Relaxed structures from a DFT study of Ge on Al's site in ScAl7N8 (Cm)

They can include metastable forms and reference structures, such as a clean host or a free molecule. Learned potentials proposed many of the starting structures, and made any amorphous part.

A periodic cell (Al55GeN64Sc8, charge -3), relaxed in r2SCAN:
128
Lattice="-10.0372 -6.3218 -0.0035 10.0372 -6.3218 0.0035 0.0141 -6.3218 10.9645" pbc="T T T"
N -2.915 -9.485 0.008
Al 0.02 -9.495 0.019
Sc -0.138 -6.328 0.009
N 2.038 -6.314 0.007
Al 5.026 -6.312 0.032
N 6.997 -6.324 0.011
Sc -5.04 -3.39 0.008
N -2.924 -3.183 0.019
Al 0.043 -3.134 0.032
N 1.977 -3.121 0.009
N -2.424 -6.338 0.051
Al -2.496 -11.051 0.938
Al 2.577 -7.907 0.918
Al 7.534 -7.929 0.941
Al -7.524 -7.822 0.94
N 4.467 -7.824 0.949
Al 2.564 -4.737 0.92
N -0.608 -10.981 1
Al 2.439 -11.033 0.987
N -0.492 -8.062 1.045
Al -2.362 -7.945 0.958
N 4.457 -4.774 0.95
Al -2.381 -4.724 0.956
N -0.489 -4.583 1.032
N -0.606 -1.653 0.991
N -5.701 -7.726 1.075
N 4.141 -10.783 1.346
Al -5.003 -11.057 2.719
N -3.076 -7.876 2.748
Al 5.031 -7.901 2.729
Al -4.995 -7.824 2.745
N -3.088 -11.067 2.757
N 1.824 -11.056 2.828
Al -0.038 -11.048 2.775
Al 5.041 -11.045 2.828
N -8.141 -7.891 2.765
Al 0.088 -7.937 2.769
N 1.989 -7.926 2.769
N 6.95 -7.896 2.759
Al 10.035 -7.907 2.756
N -3.069 -4.764 2.758
Al 0.082 -4.71 2.763
N 1.982 -4.717 2.769
Al 2.492 -12.624 3.649
Al -7.446 -9.452 3.641
Al -2.528 -9.467 3.641
N -0.654 -9.468 3.567
Al 2.621 -9.51 3.649
Al 7.523 -9.489 3.639
N -5.533 -9.439 3.638
N -5.655 -6.302 3.608
Al -2.417 -6.322 3.649
Al 2.549 -6.322 3.643
N 4.427 -6.309 3.557
N -0.628 -3.16 3.552
Al -2.492 -12.647 3.662
N -0.581 -12.65 3.675
N -0.489 -6.322 3.667
N 4.532 -9.448 3.758
N -2.982 -12.646 5.484
Al 0.025 -12.639 5.502
N 1.972 -12.636 5.508
Sc 5.033 -12.642 5.51
N -7.972 -9.467 5.461
N -3.036 -9.472 5.494
Sc 0.013 -9.481 5.48
N 2.074 -9.483 5.485
Al 5.08 -9.493 5.543
N 7.033 -9.501 5.497
Al -4.982 -9.44 5.469
N -2.936 -6.328 5.475
Al 0.058 -6.329 5.519
N 2.019 -6.326 5.508
Sc 4.968 -6.337 5.546
Sc -0.001 -3.168 5.475
Al -2.461 -14.215 6.405
Al 2.553 -14.23 6.423
N -0.575 -14.135 6.44
Al -2.487 -11.081 6.425
Al 7.572 -11.084 6.427
Al -7.463 -11.029 6.429
Al 2.562 -11.043 6.429
N -5.593 -10.887 6.388
Al -2.473 -7.894 6.428
N -0.599 -11.148 6.452
N 4.442 -10.987 6.485
N 4.466 -8.064 6.477
N -5.604 -7.98 6.472
Al 2.596 -7.934 6.463
N -0.599 -7.811 6.46
N -0.594 -4.846 6.455
N -3.027 -14.251 8.19
Al 0.041 -14.21 8.205
N 1.939 -14.206 8.222
N -3.088 -11.073 8.234
Al 0.044 -11.075 8.21
N 1.939 -11.07 8.229
N 6.95 -11.052 8.237
Al 10.024 -11.065 8.221
N -8.186 -11.02 8.193
Al -5.029 -11.022 8.184
N -3.094 -7.933 8.24
Al -0.011 -7.902 8.224
N 1.859 -7.922 8.224
Al -4.971 -14.225 8.295
Al 5.031 -11.046 8.251
Al -5.017 -7.935 8.252
N -5.825 -12.615 8.568
Al -7.561 -12.617 9.046
N -0.555 -12.642 8.956
N -5.69 -9.486 9.006
N 4.357 -9.507 9.011
N -0.656 -6.322 9.004
Al -2.447 -15.789 9.14
N -0.543 -15.796 9.134
Al 2.483 -15.803 9.117
Al -2.439 -12.677 9.122
N 4.484 -12.646 9.141
Al 7.501 -12.65 9.122
N -0.542 -9.495 9.145
Al 2.498 -9.473 9.12
Al 2.554 -12.641 9.155
Al -2.459 -9.515 9.159
Ge -4.771 -12.802 10.592
N 1.931 -15.79 10.942
Sc -4.996 -15.599 10.926
N -8.015 -12.601 10.919
Sc 10.001 -12.635 10.951

A periodic cell (Al55GeN64Sc8, charge -2, atomic moments summing to 0.5 μB), relaxed in r2SCAN:
128
Lattice="-10.0372 -6.3218 -0.0035 10.0372 -6.3218 0.0035 0.0141 -6.3218 10.9645" pbc="T T T"
N -2.926 -9.479 0.017
Al 0.039 -9.507 0.026
Sc -0.138 -6.325 0.017
N 2.042 -6.318 0.007
Al 5.023 -6.319 0.032
N 6.992 -6.326 0.018
Sc -5.038 -3.302 0.013
N -2.936 -3.182 0.023
Al 0.044 -3.135 0.032
N 1.974 -3.135 0.005
N -2.377 -6.329 0.067
Al -2.492 -11.05 0.945
Al -7.548 -7.853 0.947
Al 2.547 -7.896 0.927
Al 7.542 -7.927 0.949
Al 2.547 -4.746 0.926
Al 2.477 -11.07 0.968
N -0.605 -10.984 1.002
N -0.477 -8.074 1.044
Al -2.35 -7.941 0.965
N 4.445 -7.834 0.963
N 4.445 -4.792 0.958
Al -2.36 -4.716 0.97
N -0.478 -4.573 1.041
N -0.605 -1.659 0.998
N -5.722 -7.778 1.074
N -5.776 -4.704 1.171
Al 5.032 -7.898 2.734
Al 5.034 -4.742 2.726
N -3.091 -11.073 2.761
N 1.869 -11.055 2.797
Al -0.015 -11.048 2.768
N -8.145 -7.902 2.772
N -3.078 -7.884 2.751
Al 0.079 -7.939 2.774
N 1.978 -7.926 2.776
N 6.946 -7.895 2.765
Al 10.034 -7.914 2.764
Al -4.997 -7.85 2.751
Al -4.998 -4.756 2.784
N -3.074 -4.761 2.76
Al 0.077 -4.708 2.773
N 1.976 -4.719 2.773
N 4.41 -6.316 3.542
Al -7.45 -9.461 3.649
Al -2.527 -9.477 3.646
N -0.648 -9.479 3.568
Al 7.517 -9.489 3.649
N -5.656 -6.317 3.597
Al 2.532 -6.322 3.643
N -0.637 -3.16 3.564
Al -2.474 -12.645 3.663
N -0.564 -12.646 3.677
Al 2.493 -12.636 3.651
N -5.537 -9.46 3.654
Al 2.595 -9.502 3.661
N 4.508 -9.477 3.703
Al -2.426 -6.323 3.65
N -0.501 -6.323 3.665
N -2.973 -12.647 5.487
Al 0.021 -12.644 5.513
N 1.973 -12.643 5.509
Sc 5.022 -12.646 5.509
N -7.972 -9.474 5.47
Al -4.989 -9.465 5.49
N -3.041 -9.483 5.502
Sc -0.002 -9.484 5.486
N 2.065 -9.489 5.485
Al 5.058 -9.494 5.518
N 7.008 -9.489 5.506
Sc 10.034 -9.487 5.487
N -2.947 -6.327 5.478
Al 0.036 -6.327 5.515
N 1.996 -6.325 5.502
Sc 4.987 -6.331 5.501
Al -2.47 -14.21 6.429
Al 2.553 -14.238 6.429
Al -2.48 -11.084 6.436
Al 7.56 -11.08 6.431
Al -7.482 -11.04 6.424
Al 2.556 -11.049 6.432
N -5.604 -10.933 6.419
Al -2.481 -7.895 6.43
Al 2.564 -7.928 6.44
N -0.586 -14.139 6.458
N -0.596 -11.152 6.462
N 4.437 -10.977 6.481
N -5.603 -7.995 6.476
N 4.441 -8.034 6.452
N -0.605 -7.811 6.461
N -0.602 -4.841 6.458
N -3.067 -14.231 8.229
Al 0.05 -14.213 8.216
N 1.949 -14.218 8.23
N -3.089 -11.074 8.246
Al 0.049 -11.079 8.217
N 1.946 -11.072 8.233
Al 10.025 -11.07 8.223
N -8.171 -11.042 8.202
Al -5.019 -11.047 8.197
Al 5.031 -11.045 8.25
N 6.947 -11.046 8.244
Al -5.01 -7.938 8.249
N -3.093 -7.933 8.244
Al -0.013 -7.902 8.223
N 1.866 -7.921 8.216
Al 5.039 -7.921 8.237
N -5.776 -12.642 8.772
N -0.547 -12.646 8.96
N -5.67 -9.501 9.017
N 4.367 -9.49 9.018
N -0.656 -6.324 9.007
N -0.538 -15.8 9.142
Al 2.496 -15.816 9.12
Al -7.572 -12.637 9.068
N 4.486 -12.649 9.143
Al 7.5 -12.649 9.126
N -0.539 -9.495 9.148
Al 2.499 -9.475 9.12
Al -2.449 -15.788 9.152
Al -2.43 -12.657 9.15
Al 2.555 -12.646 9.157
Al -2.456 -9.51 9.16
Ge -4.85 -12.734 10.705
Sc -5.006 -15.659 10.95
N -8.027 -12.627 10.927
N 1.969 -15.811 10.958
Sc 9.99 -12.642 10.955

A periodic cell (Al55GeN64Sc8, charge -1), relaxed in r2SCAN:
128
Lattice="-10.0372 -6.3218 -0.0035 10.0372 -6.3218 0.0035 0.0141 -6.3218 10.9645" pbc="T T T"
N -2.946 -9.463 0.02
Al 0.059 -9.507 0.027
N 1.993 -9.501 0.003
Sc -5.033 -9.429 0.014
Sc -0.126 -6.319 0.012
N 2.055 -6.323 0.005
Al 5.029 -6.322 0.031
N 6.994 -6.321 0.021
Sc -5.035 -3.212 0.011
N -2.95 -3.179 0.018
N 1.982 -3.151 0
Al 0.055 -3.137 0.026
N -2.331 -6.313 0.059
Al 2.492 -11.094 0.946
Al -2.481 -11.042 0.948
Al 2.531 -7.887 0.936
Al 2.531 -4.758 0.936
N -0.596 -10.981 0.996
N -0.462 -8.074 1.039
Al -7.568 -7.888 0.953
Al -2.337 -7.925 0.963
Al 7.554 -7.921 0.951
N 4.435 -7.826 0.979
N -5.695 -4.84 1.032
N 4.434 -4.819 0.979
Al -2.332 -4.71 0.968
N -0.46 -4.565 1.044
N -0.597 -1.662 0.997
N -5.733 -7.847 1.07
N -3.074 -7.886 2.747
Al 5.043 -7.892 2.743
Al -4.984 -4.776 2.748
N -3.071 -4.758 2.748
Al 5.042 -4.753 2.744
N -3.085 -11.074 2.761
N 1.91 -11.056 2.768
Al 0.009 -11.047 2.759
N -8.14 -7.913 2.776
Al -4.99 -7.88 2.761
Al 0.079 -7.937 2.776
N 1.978 -7.922 2.778
N 6.953 -7.89 2.765
Al 0.079 -4.706 2.779
N 1.978 -4.724 2.78
Al 0.001 -1.597 2.764
N 4.41 -6.324 3.547
Al 2.496 -12.646 3.646
Al -2.514 -9.48 3.647
N -0.632 -9.485 3.566
N -5.651 -6.323 3.562
Al -2.425 -6.322 3.648
N -0.636 -3.159 3.57
Al -2.454 -12.642 3.666
N -0.543 -12.641 3.674
Al -7.448 -9.471 3.658
N -5.532 -9.475 3.667
Al 2.592 -9.497 3.657
N 4.508 -9.499 3.659
Al 7.522 -9.486 3.652
N -0.502 -6.322 3.664
Al 2.53 -6.323 3.65
N -2.957 -12.643 5.491
Al 0.029 -12.643 5.516
N 1.987 -12.643 5.505
Sc 5.02 -12.643 5.492
N -7.963 -9.477 5.477
Al -4.978 -9.473 5.504
N -3.031 -9.484 5.504
Sc 0.002 -9.481 5.487
N 2.075 -9.49 5.477
Al 5.058 -9.493 5.503
N 7.004 -9.481 5.508
Sc 10.039 -9.484 5.492
N -2.949 -6.322 5.475
Al 0.034 -6.322 5.515
N 1.993 -6.322 5.504
Sc 5.007 -6.321 5.493
Al -2.467 -14.205 6.442
Al 2.565 -14.238 6.429
Al -2.467 -11.081 6.443
Al 7.563 -11.075 6.432
Al -7.482 -11.043 6.427
Al 2.565 -11.048 6.428
N -5.601 -10.946 6.44
N 4.437 -8.019 6.443
Al -2.473 -7.889 6.428
Al 2.556 -7.923 6.429
N -0.583 -14.137 6.465
N -0.583 -11.149 6.465
N 4.447 -10.971 6.477
N -5.591 -7.993 6.473
N -0.596 -7.807 6.463
N -0.597 -4.837 6.463
Al 0.068 -14.213 8.218
N 1.969 -14.222 8.233
N -8.148 -11.051 8.214
Al -5.002 -11.057 8.204
Al 0.068 -11.075 8.217
N 1.969 -11.066 8.232
Al 10.037 -11.069 8.227
Al 5.044 -11.035 8.245
N 6.955 -11.038 8.248
Al -4.992 -7.926 8.241
N -3.082 -7.926 8.244
Al 0.001 -7.897 8.223
N 1.89 -7.915 8.216
Al 5.037 -7.906 8.21
N -3.08 -14.216 8.256
N -3.082 -11.071 8.257
N -5.722 -12.639 8.913
N -0.526 -12.644 8.953
N -5.636 -9.498 9.03
N 4.399 -9.464 9.035
N -0.645 -6.322 9.009
N -0.525 -15.796 9.148
Al 2.517 -15.816 9.119
Al -7.551 -12.644 9.084
N 4.499 -12.643 9.146
Al 7.511 -12.643 9.125
N -0.527 -9.491 9.147
Al 2.516 -9.472 9.12
Al -2.441 -15.784 9.155
Al -2.408 -12.644 9.158
Al 2.567 -12.644 9.157
Al -2.442 -9.502 9.154
N -8.017 -12.65 10.938
Ge -4.944 -12.689 10.925
Sc 9.994 -12.644 10.955

A periodic cell (Al55GeN64Sc8, charge -3), relaxed in r2SCAN:
128
Lattice="-10.0372 -6.3218 -0.0035 10.0372 -6.3218 0.0035 0.0141 -6.3218 10.9645" pbc="T T T"
N -2.916 -9.483 0.009
Al 0.014 -9.494 0.02
N -2.392 -6.332 0.048
Sc -0.141 -6.325 0.011
N 2.04 -6.313 0.008
Al 5.022 -6.309 0.032
N 6.995 -6.321 0.012
Sc -5.043 -3.393 0.014
N -2.927 -3.181 0.02
Al 0.036 -3.132 0.033
N 1.967 -3.119 0.008
Al -2.501 -11.048 0.939
Al 2.574 -7.908 0.917
Al 7.529 -7.928 0.942
Al -7.541 -7.825 0.946
N 4.466 -7.823 0.946
N 4.452 -4.77 0.949
Al 2.558 -4.735 0.92
N -0.613 -10.978 1.004
Al 2.425 -11.03 0.993
N -0.494 -8.063 1.047
Al -2.364 -7.939 0.953
Al -2.382 -4.723 0.954
N -0.49 -4.578 1.036
N -0.611 -1.652 0.996
N -5.725 -7.735 1.086
N 4.121 -10.758 1.364
N -3.084 -7.874 2.745
Al 5.027 -7.901 2.725
Al -5.004 -7.824 2.748
Al 5.029 -4.733 2.72
N -3.094 -11.065 2.758
N 1.813 -11.056 2.836
Al -0.046 -11.046 2.779
Al 5.036 -11.042 2.833
N -8.152 -7.892 2.773
Al 0.084 -7.937 2.769
N 1.986 -7.927 2.769
N 6.946 -7.894 2.761
Al 10.026 -7.907 2.761
N -3.076 -4.762 2.757
Al 0.077 -4.708 2.765
N 1.977 -4.716 2.771
N 4.419 -6.308 3.548
Al -7.451 -9.452 3.643
Al -2.537 -9.465 3.642
N -0.662 -9.466 3.57
Al 2.621 -9.51 3.647
Al 7.514 -9.488 3.642
N -5.539 -9.443 3.646
N -5.66 -6.3 3.611
Al -2.424 -6.321 3.647
Al 2.542 -6.322 3.641
N -0.637 -3.159 3.556
Al -2.493 -12.644 3.662
N -0.586 -12.648 3.679
Al 2.485 -12.624 3.652
N -0.496 -6.321 3.666
N 4.531 -9.441 3.767
N -2.981 -12.644 5.484
Al 0.021 -12.637 5.505
N 1.97 -12.635 5.512
Sc 5.026 -12.641 5.515
N -7.975 -9.468 5.464
N -3.045 -9.474 5.497
Sc 0.011 -9.479 5.479
N 2.073 -9.48 5.487
N 7.026 -9.495 5.502
Al -4.991 -9.448 5.478
N -2.943 -6.327 5.475
Al 0.049 -6.329 5.517
N 2.009 -6.325 5.507
Sc 4.973 -6.337 5.526
Sc -0.005 -3.167 5.477
Al 5.074 -9.482 5.553
Al -2.462 -14.212 6.41
Al 2.549 -14.23 6.426
N -0.577 -14.134 6.443
Al -2.488 -11.08 6.427
Al 7.566 -11.082 6.429
Al -7.473 -11.031 6.427
Al 2.56 -11.04 6.432
N -5.6 -10.906 6.398
Al -2.48 -7.894 6.429
N -0.6 -11.144 6.453
N 4.439 -10.979 6.488
N -5.608 -7.984 6.475
N 4.46 -8.042 6.488
Al 2.588 -7.929 6.46
N -0.604 -7.811 6.46
N -0.599 -4.845 6.455
N -3.032 -14.246 8.194
Al 0.042 -14.209 8.207
N 1.938 -14.207 8.224
N -3.092 -11.072 8.237
Al 0.044 -11.073 8.211
N 1.939 -11.066 8.231
Al 10.021 -11.065 8.221
N -8.186 -11.025 8.194
Al -5.032 -11.027 8.19
N 6.946 -11.049 8.238
N -3.099 -7.932 8.242
Al -0.014 -7.899 8.224
N 1.858 -7.915 8.225
Al -4.973 -14.22 8.301
Al 5.028 -11.042 8.255
Al -5.021 -7.935 8.256
N -5.813 -12.613 8.651
N -0.55 -12.641 8.953
N -5.691 -9.489 9.01
N 4.355 -9.5 9.015
N -0.661 -6.321 9.004
Al -2.451 -15.787 9.142
N -0.546 -15.796 9.133
Al 2.482 -15.805 9.12
Al -2.434 -12.673 9.128
Al -7.569 -12.616 9.063
N 4.481 -12.643 9.141
Al 7.496 -12.648 9.123
N -0.545 -9.492 9.145
Al 2.496 -9.469 9.122
Al 2.55 -12.64 9.157
Al -2.463 -9.513 9.161
Ge -4.78 -12.797 10.604
N 1.924 -15.79 10.941
Sc -4.998 -15.593 10.932
N -8.031 -12.599 10.929
Sc 9.986 -12.633 10.955

A periodic cell (Al27GeN32Sc4, charge -3), relaxed in r2SCAN:
64
Lattice="-5.0116 6.3218 5.4805 5.0116 6.3218 -5.4805 -5.0257 6.3218 -5.484" pbc="T T T"
Al -0.096 11.098 -8.174
N -0.65 9.479 -7.425
Al -2.517 9.457 -7.282
Al -2.459 12.685 -7.258
N -0.573 12.706 -7.269
N -3.161 15.81 -5.562
N 2.334 6.44 -5.515
Sc 0.052 9.385 -5.53
N 2.112 9.507 -5.547
Al -4.898 9.445 -5.397
N -2.96 9.452 -5.409
Sc -5.062 12.667 -5.36
N -2.97 12.68 -5.443
Ge 0.248 6.016 -5.125
Al -2.439 11.091 -4.551
N -0.554 11.114 -4.579
Al -2.412 14.317 -4.577
N -5.64 14.452 -4.609
N -0.561 7.712 -4.469
Al -2.451 7.822 -4.535
Al 2.649 8.006 -4.543
N -5.575 10.892 -4.525
N -5.6 17.339 -4.497
N -5.521 8.008 -4.403
Al -4.985 14.325 -2.864
Al 0.036 11.077 -2.812
N -3.057 14.314 -2.788
Al 0.088 4.743 -2.731
Al 0.052 7.846 -2.713
N -3.057 7.937 -2.7
N 1.955 7.912 -2.739
Al -4.971 7.959 -2.652
Al -5.005 11.092 -2.737
N -3.074 11.09 -2.743
N -3.28 4.849 -2.618
N 2.039 4.757 -2.607
N -5.686 12.736 -2.406
N -0.603 12.638 -2.055
Al -2.276 3.293 -2.033
N -0.601 6.31 -1.866
Al -7.529 9.518 -1.856
N -5.652 9.527 -1.902
N -0.555 9.506 -1.904
Al -7.441 12.662 -1.917
Al -2.486 12.716 -1.91
Al -2.502 6.341 -1.815
Al -2.46 9.531 -1.826
N -0.382 3.066 -1.67
Al -0.027 9.552 -0.066
Sc -0.116 12.697 -0.056
Al -4.95 6.334 0.011
N -2.995 6.351 0.037
N -2.942 9.554 -0.005
N -8.002 12.622 -0.046
Sc -5.064 9.743 0.105
Al -2.421 4.721 0.914
N -5.54 7.822 0.907
Al -2.472 7.981 0.937
Al -7.726 11.031 0.996
Al -2.505 11.12 0.988
N -6.21 10.367 1.659
N -3.093 4.738 2.703
Al -4.972 7.918 2.697
N -3.096 7.936 2.73

A periodic cell (Al27GeN32Sc4, charge +1), relaxed in HSE06:
64
Lattice="-5.0116 6.3218 5.4805 5.0116 6.3218 -5.4805 -5.0257 6.3218 -5.484" pbc="T T T"
Al 0.02 11.048 -8.217
N -0.632 9.485 -7.411
Al -2.521 9.481 -7.324
Al -2.444 12.642 -7.307
N -0.529 12.642 -7.306
Al -2.521 15.804 -7.324
Ge 0.028 6.318 -5.452
N 1.942 6.32 -5.466
Al -4.996 9.485 -5.458
N -3.039 9.481 -5.466
Sc -0.009 9.503 -5.489
N 2.052 9.481 -5.483
N -2.97 12.642 -5.487
Al -4.996 15.799 -5.458
N -3.039 15.803 -5.466
N -0.584 7.789 -4.513
Al -2.498 7.89 -4.54
Al 2.558 7.938 -4.526
N -5.605 7.986 -4.503
N -5.607 10.976 -4.492
Al -2.476 11.081 -4.542
N -0.59 11.15 -4.494
Al -2.476 14.204 -4.542
N -5.608 14.308 -4.492
N -5.606 17.298 -4.503
N -3.079 4.725 -2.731
Al 0.035 4.762 -2.719
N 1.937 4.754 -2.729
Al -4.992 7.914 -2.735
N -3.079 7.916 -2.731
Al 0.035 7.879 -2.719
N 1.937 7.887 -2.729
Al -4.984 11.02 -2.743
N -3.083 11.048 -2.723
Al 0.026 11.081 -2.734
N -3.084 14.236 -2.723
Al -4.984 14.265 -2.743
N -0.626 6.32 -1.941
N -5.643 9.478 -1.93
Al -2.503 12.642 -1.868
N -0.627 12.642 -1.923
Al -2.439 3.162 -1.827
N -0.522 3.166 -1.832
Al -2.516 6.32 -1.843
Al -2.438 9.479 -1.827
N -0.521 9.475 -1.832
Al -7.485 12.642 -1.831
N -5.538 12.642 -1.79
Al -4.987 6.321 0.027
N -3.033 6.32 0.015
Sc -0.01 6.32 -0.001
Sc -5.021 9.46 -0.008
N -2.96 9.481 -0.002
Sc -10.031 12.641 -0.003
N -7.965 12.643 -0.003
Al -2.467 4.729 0.943
Al -2.468 7.911 0.944
Al -7.51 11.072 0.94
N -5.602 7.813 0.986
Al -2.455 11.024 0.955
N -5.596 11.172 0.969
Al -4.986 7.882 2.746
N -3.073 4.755 2.758
N -3.074 7.885 2.759

A periodic cell (Al27GeN32Sc4, charge -1), relaxed in HSE06:
64
Lattice="-5.0116 6.3218 5.4805 5.0116 6.3218 -5.4805 -5.0257 6.3218 -5.484" pbc="T T T"
Al 0.061 11.009 -8.16
N -0.629 9.448 -7.373
Al -2.515 9.476 -7.318
Al -2.448 12.632 -7.321
N -0.539 12.625 -7.304
Al -2.52 15.793 -7.338
Ge 0.002 6.552 -5.479
Al -5.001 9.498 -5.486
N -3.087 9.514 -5.492
N 2.104 9.454 -5.483
Sc -5.005 12.632 -5.463
N -2.94 12.643 -5.487
N -2.998 15.799 -5.471
Sc 0.015 9.363 -5.446
Al -4.937 15.78 -5.433
Al 2.635 7.88 -4.561
Al -2.451 11.06 -4.554
Al -2.665 7.914 -4.503
N -5.506 8.035 -4.466
N -5.607 10.965 -4.521
N -0.567 11.114 -4.544
Al -2.444 14.207 -4.545
N -5.588 14.299 -4.503
N -5.476 17.207 -4.423
N -0.856 7.94 -4.314
Al 0.036 4.791 -2.754
N 1.926 7.874 -2.753
Al -5.011 11.033 -2.759
Al 0.038 11.056 -2.775
N -3.048 4.726 -2.702
N 1.951 4.747 -2.738
Al -5.001 7.92 -2.693
Al -0.009 7.903 -2.688
N -3.077 11.048 -2.731
Al -4.999 14.209 -2.721
N -3.068 14.212 -2.731
N -3.131 7.914 -2.64
N -5.69 12.601 -1.971
N -0.534 12.646 -2.044
N -0.517 3.168 -1.868
N -0.611 6.32 -1.899
N -5.652 9.489 -1.916
Al -7.556 12.63 -1.853
Al -2.412 12.627 -1.854
Al -2.428 3.142 -1.831
Al -2.502 6.322 -1.82
Al -2.436 9.486 -1.807
N -0.515 9.504 -1.775
Al -4.983 6.312 0.021
N -3.029 6.31 0.028
N -2.947 9.486 0.017
Sc -5.017 9.555 0.002
N -2.376 12.564 0.011
Sc -0.165 12.61 -0.011
N -8.052 12.658 -0.021
Al -2.458 4.707 0.936
N -5.575 7.846 0.937
Al -2.449 7.911 0.94
Al -7.529 11.125 0.928
Al -2.326 10.997 0.968
N -5.618 11.267 0.957
N -3.092 4.709 2.729
Al -4.957 7.9 2.7
N -3.073 7.912 2.732

A periodic cell (Al27GeN32Sc4, charge -2, net moment 1 μB), relaxed in HSE06:
64
Lattice="-5.0116 6.3218 5.4805 5.0116 6.3218 -5.4805 -5.0257 6.3218 -5.484" pbc="T T T"
Al 0.021 11.022 -8.153
N -0.668 9.454 -7.404
Al -2.541 9.483 -7.34
Al -2.469 12.637 -7.316
N -0.562 12.635 -7.306
Al -2.543 15.8 -7.335
N 2.624 6.312 -5.459
Sc -0.015 9.315 -5.462
N 2.08 9.444 -5.47
Al -4.986 9.479 -5.48
N -3.072 9.495 -5.505
N -2.954 12.641 -5.484
Al -4.966 15.81 -5.456
N -3.042 15.805 -5.479
Sc -5.025 12.633 -5.422
Al -2.44 11.049 -4.575
N -0.563 11.116 -4.578
Al -2.45 14.224 -4.562
Al -2.586 7.89 -4.512
Al 2.654 7.915 -4.526
N -5.495 8.032 -4.453
N -5.614 10.931 -4.541
N -5.608 14.343 -4.547
N -5.488 17.248 -4.434
N -0.797 7.972 -4.291
N 1.92 4.761 -2.752
Al -5.017 11.03 -2.757
N -3.07 11.044 -2.766
Al 0.007 11.05 -2.802
Al -5.033 14.242 -2.774
N -3.104 4.726 -2.666
Al -0.007 4.778 -2.717
Al -5.003 7.926 -2.685
Al -0.007 7.895 -2.685
N 1.923 7.876 -2.738
N -3.091 14.221 -2.742
N -3.13 7.909 -2.649
N -5.776 12.638 -2.203
N -0.557 12.647 -2.062
N -0.616 6.324 -1.855
N -5.688 9.485 -1.932
Al -7.59 12.646 -1.899
Al -2.434 12.627 -1.865
Al -2.45 3.142 -1.817
N -0.541 3.148 -1.831
Al -2.507 6.323 -1.815
Al -2.435 9.49 -1.824
N -0.524 9.518 -1.781
Ge -4.901 12.537 -0.246
Al -4.991 6.326 0.014
N -3.036 6.315 0.031
N -2.925 9.499 0.007
Sc -5.006 9.634 -0.017
Sc -0.166 12.636 -0.029
N -8.05 12.656 -0.044
Al -2.468 4.703 0.939
N -5.587 7.863 0.911
Al -2.464 7.925 0.932
Al -2.345 11.029 0.949
Al -7.583 11.112 0.957
N -5.747 11.155 1.086
N -3.129 4.705 2.721
Al -4.999 7.915 2.676
N -3.125 7.937 2.713

A periodic cell (Al27GeN32Sc4, charge -3), relaxed in HSE06:
64
Lattice="-5.0116 6.3218 5.4805 5.0116 6.3218 -5.4805 -5.0257 6.3218 -5.484" pbc="T T T"
Al 0.022 11.029 -8.137
N -0.678 9.463 -7.413
Al -2.545 9.478 -7.344
Al -2.48 12.634 -7.298
N -0.574 12.627 -7.29
Al -2.548 15.805 -7.332
Sc -0.021 9.209 -5.457
N 2.083 9.428 -5.467
Al -4.999 9.454 -5.489
N -3.098 9.487 -5.53
N -2.968 12.638 -5.473
N -3.019 15.828 -5.464
Al -4.941 15.853 -5.438
Sc -5.048 12.619 -5.329
Al -2.411 11.019 -4.604
N -0.537 11.112 -4.614
Al -2.443 14.225 -4.567
N -5.592 14.4 -4.566
Al -2.612 7.909 -4.49
Al 2.63 7.893 -4.531
N -5.51 7.991 -4.465
N -5.611 10.87 -4.53
N -5.494 17.281 -4.415
N -0.908 8.193 -4.104
N -3.023 11.009 -2.81
Al -0.003 11.039 -2.828
Al -5.037 14.261 -2.784
N -3.092 4.73 -2.663
Al 0.003 4.792 -2.692
N 1.925 4.762 -2.743
Al -5.03 7.905 -2.685
N 1.918 7.87 -2.729
Al -4.988 11.027 -2.705
N -3.088 14.217 -2.747
N -3.173 7.884 -2.615
Al -0.007 7.915 -2.62
N -5.824 12.653 -2.445
N -0.568 12.647 -2.079
N -5.71 9.456 -1.95
Al -2.442 12.597 -1.895
Al -7.573 12.655 -1.93
Al -2.456 3.135 -1.811
N -0.554 3.143 -1.84
Al -2.495 6.322 -1.794
N -0.601 6.325 -1.8
Al -2.411 9.47 -1.84
N -0.502 9.558 -1.727
Ge -4.809 12.442 -0.364
Sc -4.999 9.686 -0.051
Sc -0.158 12.623 -0.051
N -8.036 12.667 -0.053
Al -4.977 6.33 0.019
N -3.015 6.311 0.049
N -2.921 9.494 0.001
N -2.447 12.611 0.006
N -5.586 7.877 0.897
Al -2.446 7.934 0.937
Al -2.457 4.682 0.954
Al -2.352 11.015 0.952
Al -7.536 11.14 0.96
N -5.702 11.204 1.109
N -3.141 4.699 2.724
Al -5.009 7.92 2.658
N -3.142 7.948 2.704
